Relaxed structures: Fm-3m Ag(110) on Im-3m Ta(110)

2 cells of Ag(110) on 3 of Ta(110), with [1-10] along [1-1-1]; the film is strained by −1.2% and −1.2% in the plane and +1.3% along its normal. The learned potential PET-MAD placed the film on the substrate, for up to three pairs of terminations. DFT then relaxed up to 6 Å on each side of the interface, with the rest of the substrate held and the rest of the film rigid, and the same atoms of each slab alone.

The slab of Im-3m Ta(110) alone (Ta15), relaxed in r2SCAN+rVV10:
15
Lattice="2.8527 0 0 0 8.0687 0 0 0 22.4" pbc="T T F"
Ta 1.902 2.687 6.63
Ta 0.951 5.377 6.63
Ta 0.001 8.066 6.63
Ta 0.951 1.344 8.836
Ta 0 4.034 8.836
Ta 1.902 6.723 8.836
Ta 0 0 11.2
Ta 1.902 2.69 11.2
Ta 0.951 5.379 11.2
Ta 0.951 1.345 13.511
Ta 0 4.034 13.511
Ta 1.902 6.724 13.511
Ta 0 0 15.743
Ta 1.902 2.69 15.743
Ta 0.951 5.379 15.743

The strained slab of Fm-3m Ag(110) alone (Ag16), relaxed in r2SCAN+rVV10:
16
Lattice="2.8527 0 0 0 8.0687 0 0 0 24" pbc="T T F"
Ag 0.346 0.675 6.979
Ag 0.346 4.709 6.979
Ag 1.773 2.692 8.325
Ag 1.773 6.726 8.325
Ag 0.346 0.675 9.813
Ag 0.346 4.709 9.813
Ag 1.772 2.691 11.257
Ag 1.772 6.726 11.257
Ag 0.345 0.674 12.734
Ag 0.345 4.708 12.734
Ag 1.776 2.691 14.18
Ag 1.776 6.725 14.18
Ag 0.347 0.674 15.683
Ag 0.347 4.708 15.683
Ag 1.771 2.69 17.039
Ag 1.771 6.725 17.039
